Relaxed surfaces of CaSbS2Br (Pnma)

Miller indices refer to the conventional cell with roughly a = 10.0 Å, b = 4.0 Å, c = 13.3 Å. A slab's termination, or an adsorbate's site, needn't be the most stable one. Unless it was free, the lattice is the bulk crystal's, which may come from another functional.

A (101) slab (8 Br, 8 Ca, 16 S and 8 Sb atoms), relaxed in r2SCAN+rVV10:
40
Lattice="3.9884 0 0 0 16.5719 0 0 0 30.6697" pbc="T T F"
Br 0.997 4.109 7.727
S 2.991 0.104 7.957
Br 2.991 12.572 8.359
Ca 2.991 2.673 9.089
Ca 0.997 10.877 9.324
Sb 0.997 15.876 9.394
S 2.991 8.984 10.042
Sb 0.997 6.545 10.292
S 0.997 1.38 10.732
S 2.991 4.993 10.847
S 2.991 15.033 11.707
S 0.997 11.31 12.007
Sb 2.991 9.633 12.432
S 0.997 7.39 12.616
Sb 2.991 0.622 12.864
Ca 0.997 13.837 13.354
Ca 2.991 5.524 13.605
Br 0.997 3.586 13.788
S 0.997 16.406 14.393
Br 2.991 13.026 15.182
Br 0.997 9.693 15.488
S 2.991 6.313 16.277
Br 2.991 2.561 16.882
Ca 0.997 0.623 17.064
Ca 2.991 8.881 17.316
Sb 0.997 5.525 17.805
S 2.991 15.328 18.054
Sb 0.997 13.086 18.237
S 2.991 11.408 18.663
S 0.997 7.685 18.963
S 0.997 1.153 19.823
S 2.991 4.767 19.938
Sb 2.991 16.173 20.378
S 0.997 13.734 20.628
Sb 2.991 6.843 21.276
Ca 2.991 11.842 21.346
Ca 0.997 3.474 21.58
Br 0.997 10.146 22.311
S 0.997 6.043 22.712
Br 2.991 2.037 22.943

A (100) slab (8 Br, 8 Ca, 16 S and 8 Sb atoms), relaxed in r2SCAN+rVV10:
40
Lattice="3.9884 0 0 0 13.1442 0 0 0 34.952" pbc="T T F"
S 2.991 4.533 7.354
Sb 0.997 5.985 8.08
Br 0.997 1.339 8.99
S 2.991 8.044 9.422
Ca 2.991 3.077 9.78
Ca 0.997 9.915 10.08
S 0.997 5.129 10.38
Br 2.991 11.745 10.706
Sb 2.991 6.994 11.656
S 0.997 8.54 12.408
S 2.991 2.122 12.5
Sb 0.997 0.545 13.12
Br 0.997 5.2 14.084
S 2.991 11.764 14.424
Ca 2.991 3.447 14.974
Ca 0.997 9.767 14.953
S 0.997 1.439 15.425
Br 2.991 8.023 15.868
Sb 2.991 12.705 16.71
S 0.997 11.136 17.372
S 2.991 4.564 17.58
Sb 0.997 6.133 18.242
Br 0.997 1.451 19.084
S 2.991 8.011 19.527
Ca 2.991 3.195 19.999
Ca 0.997 10.019 19.978
S 0.997 5.192 20.528
Br 2.991 11.773 20.868
Sb 2.991 7.117 21.832
S 2.991 1.968 22.544
S 0.997 8.694 22.452
Sb 0.997 0.422 23.296
Br 0.997 5.173 24.246
S 2.991 11.701 24.572
Ca 2.991 3.343 24.872
Ca 0.997 9.649 25.172
S 0.997 1.472 25.53
Br 2.991 7.911 25.962
Sb 2.991 12.557 26.872
S 0.997 11.105 27.598

A (203) slab (16 Br, 16 Ca, 32 S and 16 Sb atoms), relaxed in r2SCAN+rVV10 with the first 46 atoms held:
80
Lattice="3.9884 0 0 0 40.0974 0 0 0 31.6287" pbc="T T F"
S 0.997 33.779 11.789
S 0.997 40.069 12.242
S 0.997 9.074 12.328
S 2.991 15.782 12.684
S 2.991 24.884 12.77
S 2.991 31.174 13.223
Ca 2.991 18.513 13.266
Sb 0.997 22.699 13.349
Ca 2.991 38.392 13.462
Br 2.991 5.874 13.657
Sb 2.991 33.512 14.035
Br 2.991 12.15 14.127
S 2.991 21.194 14.148
S 0.997 27.521 14.172
Br 0.997 36.565 14.194
Sb 0.997 15.203 14.286
Br 0.997 2.743 14.663
Ca 0.997 10.323 14.859
Sb 2.991 26.016 14.971
S 0.997 17.541 15.097
Ca 0.997 30.202 15.055
S 0.997 23.83 15.551
S 0.997 32.933 15.636
S 2.991 39.641 15.992
S 2.991 8.646 16.078
S 2.991 14.935 16.531
Ca 2.991 2.275 16.574
Sb 0.997 6.46 16.658
Ca 2.991 22.153 16.77
Br 2.991 29.734 16.966
Sb 2.991 17.274 17.343
Br 2.991 36.009 17.435
S 2.991 4.956 17.456
S 0.997 11.282 17.481
Br 0.997 20.327 17.502
Sb 0.997 39.062 17.594
Br 0.997 26.602 17.971
Ca 0.997 34.183 18.167
Sb 2.991 9.778 18.28
S 0.997 1.303 18.406
Ca 0.997 13.964 18.363
S 0.997 7.592 18.859
S 0.997 16.694 18.945
S 2.991 23.403 19.301
S 2.991 32.505 19.386
S 2.991 38.795 19.84
Br 2.991 3.787 6.733
Ca 0.997 2.602 8.217
Br 0.997 35.76 8.207
S 2.991 31.957 9.296
S 2.991 0.934 9.413
S 2.991 7.175 9.908
Ca 2.991 34.672 9.868
Sb 0.997 38.776 10.107
Br 2.991 28.018 10.336
Sb 2.991 9.366 10.737
S 0.997 3.618 10.775
Sb 0.997 31.482 10.878
S 2.991 37.355 10.934
Sb 2.991 2.089 11.594
Br 0.997 19.603 11.555
Ca 0.997 26.582 11.622
Ca 0.997 6.28 11.699
Ca 2.991 26.197 19.93
Ca 2.991 5.894 20.007
Sb 0.997 30.388 20.035
Br 2.991 12.874 20.074
S 0.997 35.219 20.695
Sb 2.991 0.995 20.751
Sb 0.997 23.111 20.892
S 2.991 28.858 20.854
Br 0.997 4.458 21.293
Sb 2.991 33.798 21.522
S 0.997 25.302 21.721
Ca 0.997 37.902 21.761
S 0.997 31.542 22.216
S 0.997 0.519 22.332
Ca 2.991 29.874 23.412
Br 2.991 36.814 23.422
Br 0.997 28.689 24.896

A (201) slab (12 Br, 12 Ca, 24 S and 12 Sb atoms), relaxed in r2SCAN+rVV10 with the first 33 atoms held:
60
Lattice="3.9884 0 0 0 28.1591 0 0 0 31.2723" pbc="T T F"
S 2.991 9.063 11.863
S 2.991 16.957 12.221
Sb 2.991 0.196 12.323
Br 0.997 20.405 12.551
Br 2.991 23.642 13.135
Sb 0.997 15.692 13.362
S 0.997 27.091 13.465
S 0.997 6.825 13.823
Br 0.997 2.816 13.898
Ca 2.991 19.094 14.018
Ca 2.991 4.772 14.111
Sb 2.991 9.027 14.338
S 0.997 10.731 14.34
S 2.991 14.401 15.219
S 0.997 17.375 15.178
S 2.991 21.046 16.057
Sb 0.997 22.749 16.059
Ca 0.997 27.004 16.286
Ca 0.997 12.683 16.379
Br 2.991 0.801 16.498
S 2.991 24.951 16.574
S 2.991 4.686 16.932
Sb 2.991 16.084 17.034
Br 0.997 8.134 17.262
Br 2.991 11.371 17.846
Sb 0.997 3.421 18.073
S 0.997 14.82 18.176
S 0.997 22.714 18.534
Br 0.997 18.704 18.609
Ca 2.991 6.823 18.729
Ca 2.991 20.66 18.822
Sb 2.991 24.915 19.049
S 0.997 26.619 19.051
S 2.991 1.1 7.401
Br 0.997 4.923 8.125
Sb 0.997 28.136 8.595
Ca 2.991 3.278 9.173
S 0.997 1.565 10.458
S 2.991 26.632 10.538
Br 2.991 12.956 11.136
S 2.991 5.11 11.369
Sb 0.997 6.771 11.36
Ca 0.997 11.103 11.644
Ca 0.997 25.013 11.752
S 0.997 5.12 19.849
S 2.991 2.053 19.941
S 2.991 8.819 20.691
Sb 0.997 10.547 20.809
Ca 0.997 14.886 21.03
Ca 0.997 0.362 21.228
Br 2.991 16.8 21.227
S 2.991 12.741 21.271
Sb 2.991 3.675 21.808
Br 2.991 26.814 22.232
S 0.997 2.526 22.985
S 0.997 10.389 23.262
Ca 2.991 8.386 23.364
Sb 2.991 12.82 23.725
Br 0.997 6.483 23.811
S 0.997 14.436 23.837
